Relaxed structures: Fm-3m SrTe(100) on F-43m CdTe(110)

4 cells of SrTe(100) on 3 of CdTe(110), with [001] along [001]; the film is strained by +3.6% and −2.3% in the plane and +0.1% along its normal. The learned potential PET-MAD placed the film on the substrate, for up to three pairs of terminations. DFT then relaxed up to 6 Å on each side of the interface, with the rest of the substrate held and the rest of the film rigid, and the same atoms of each slab alone.

The interface (30 Cd, 24 Sr and 54 Te atoms), relaxed in r2SCAN+rVV10:
108
Lattice="0 6.5269 0 -13.8457 0 0 0 0 53.76" pbc="T T F"
Te -9.233 5.041 6.522
Te -4.618 5.041 6.522
Te -0.002 5.041 6.522
Cd -11.542 3.733 7.328
Cd -6.927 3.733 7.328
Cd -2.311 3.733 7.328
Cd -9.231 6.459 8.942
Cd -4.616 6.459 8.942
Cd -0.001 6.459 8.942
Te -11.541 1.579 9.07
Te -6.926 1.579 9.07
Te -2.31 1.579 9.07
Cd -11.538 3.264 11.332
Cd -6.923 3.264 11.332
Cd -2.308 3.264 11.332
Te -9.23 4.895 11.332
Te -4.615 4.895 11.332
Te 0 4.895 11.332
Cd -9.23 0 13.64
Cd -4.615 0 13.64
Cd 0 0 13.64
Te -11.538 1.632 13.64
Te -6.923 1.632 13.64
Te -2.308 1.632 13.64
Cd -11.538 3.264 15.947
Cd -6.923 3.264 15.947
Cd -2.308 3.264 15.947
Te -9.23 4.895 15.947
Te -4.615 4.895 15.947
Te 0 4.895 15.947
Cd -9.23 0 18.255
Cd -4.615 0 18.255
Cd 0 0 18.255
Te -11.538 1.632 18.255
Te -6.923 1.632 18.255
Te -2.308 1.632 18.255
Cd -11.538 3.264 20.563
Cd -6.923 3.264 20.563
Cd -2.308 3.264 20.563
Te -9.23 4.895 20.563
Te -4.615 4.895 20.563
Te 0 4.895 20.563
Cd -9.23 0 22.87
Cd -4.615 0 22.87
Cd 0 0 22.87
Te -11.538 1.632 22.87
Te -6.923 1.632 22.87
Te -2.308 1.632 22.87
Cd -11.447 3.365 25.072
Cd -2.401 3.363 25.074
Te -0.002 4.912 25.138
Te -9.169 4.932 25.248
Te -4.68 4.928 25.246
Cd -6.926 3.148 25.29
Cd -0.004 0.649 26.69
Cd -9.446 0.12 27.521
Cd -4.409 0.116 27.517
Te -6.926 1.388 27.476
Te -11.563 1.959 27.471
Te -2.292 1.955 27.472
Te -10.299 6.422 30.451
Te -3.568 6.421 30.451
Sr -0.012 0.138 30.597
Sr -10.398 3.204 30.566
Sr -3.473 3.203 30.564
Te -0.011 3.415 30.637
Sr -6.933 0.178 30.662
Te -6.936 3.469 30.723
Sr -10.368 0.015 33.905
Sr -3.503 0.015 33.904
Te -0.013 0.08 33.874
Te -10.411 3.277 33.886
Te -3.463 3.277 33.885
Sr -0.015 3.341 33.902
Sr -6.937 3.357 33.935
Te -6.936 0.098 33.952
Te -10.398 0.053 37.233
Sr -6.937 0.053 37.233
Te -3.476 0.053 37.233
Sr -0.014 0.053 37.233
Sr -10.398 3.316 37.233
Te -6.937 3.316 37.233
Sr -3.476 3.316 37.233
Te -0.014 3.316 37.233
Sr -10.398 0.053 40.575
Te -6.937 0.053 40.575
Sr -3.476 0.053 40.575
Te -0.014 0.053 40.575
Te -10.398 3.316 40.575
Sr -6.937 3.316 40.575
Te -3.476 3.316 40.575
Sr -0.014 3.316 40.575
Te -10.396 0.059 43.876
Sr -6.927 0.056 43.92
Te -3.473 0.059 43.876
Sr -0.005 0.056 43.92
Sr -10.389 3.32 43.92
Te -6.935 3.322 43.876
Sr -3.466 3.32 43.92
Te -0.012 3.322 43.876
Sr -10.394 0.057 47.127
Sr -3.471 0.057 47.127
Sr -6.933 3.32 47.127
Sr -0.01 3.32 47.127
Te -6.934 0.059 47.256
Te -0.011 0.059 47.256
Te -10.395 3.323 47.256
Te -3.472 3.323 47.256

The strained slab of Fm-3m SrTe(100) alone (24 Sr and 24 Te atoms), relaxed in r2SCAN+rVV10:
48
Lattice="0 6.5269 0 -13.8457 0 0 0 0 30.24" pbc="T T F"
Te -10.398 0.068 6.769
Te -3.475 0.068 6.769
Te -6.936 3.332 6.769
Te -0.013 3.332 6.769
Sr -6.936 0.066 6.897
Sr -0.013 0.066 6.897
Sr -10.397 3.329 6.897
Sr -3.474 3.329 6.897
Sr -10.398 0.064 10.104
Te -6.936 0.067 10.148
Sr -3.475 0.064 10.104
Te -0.014 0.067 10.148
Te -10.398 3.33 10.148
Sr -6.937 3.328 10.104
Te -3.475 3.33 10.148
Sr -0.014 3.328 10.104
Te -10.401 0.062 13.448
Sr -6.939 0.062 13.448
Te -3.478 0.062 13.448
Sr -0.017 0.062 13.448
Sr -10.401 3.326 13.448
Te -6.939 3.326 13.448
Sr -3.478 3.326 13.448
Te -0.017 3.326 13.448
Sr -10.401 0.062 16.79
Te -6.939 0.062 16.79
Sr -3.478 0.062 16.79
Te -0.017 0.062 16.79
Te -10.401 3.326 16.79
Sr -6.939 3.326 16.79
Te -3.478 3.326 16.79
Sr -0.017 3.326 16.79
Te -10.399 0.068 20.091
Sr -6.93 0.066 20.135
Te -3.476 0.068 20.091
Sr -0.007 0.066 20.135
Sr -10.391 3.329 20.135
Te -6.937 3.332 20.091
Sr -3.468 3.329 20.135
Te -0.014 3.332 20.091
Sr -10.396 0.067 23.343
Sr -3.474 0.067 23.343
Sr -6.935 3.33 23.343
Sr -0.012 3.33 23.343
Te -6.936 0.069 23.471
Te -0.013 0.069 23.471
Te -10.398 3.332 23.471
Te -3.475 3.332 23.471
